Relaxed crystal structures

Y2RuO6 (P21/c), relaxed in r2SCAN+rVV10:
{"group": "P2_1/c", "cell": {"a": 5.284, "b": 5.867, "c": 8.541, "beta": 121.76}, "sites": [["Y", "4e", 0.2963, 0.0971, 0.7556], ["Ru", "2a", 0, 0, 0], ["O", "4e", 0.0963, 0.0519, 0.2423], ["O", "4e", 0.2133, 0.721, 0.072], ["O", "4e", 0.3608, 0.162, 0.0563]]}

Cs2RuO4 (Pnma), relaxed in r2SCAN+rVV10:
{"group": "Pnma", "cell": {"a": 8.444, "b": 6.367, "c": 11.343}, "sites": [["Cs", "4c", 0.0129, 0.25, 0.2019], ["Cs", "4c", 0.3374, 0.25, 0.9117], ["Ru", "4c", 0.2736, 0.25, 0.5787], ["O", "4c", 0.2023, 0.25, 0.4311], ["O", "4c", 0.4823, 0.25, 0.5852], ["O", "8d", 0.1946, 0.0234, 0.6478]]}

Y2Mn2O7 (Fd-3m), relaxed in r2SCAN+rVV10:
{"group": "Fd-3m", "origin": 2, "cell": {"a": 9.875}, "sites": [["Y", "16c", 0, 0, 0], ["Mn", "16d", 0.5, 0.5, 0.5], ["O", "8a", 0.125, 0.125, 0.125], ["O", "48f", 0.4225, 0.125, 0.125]]}
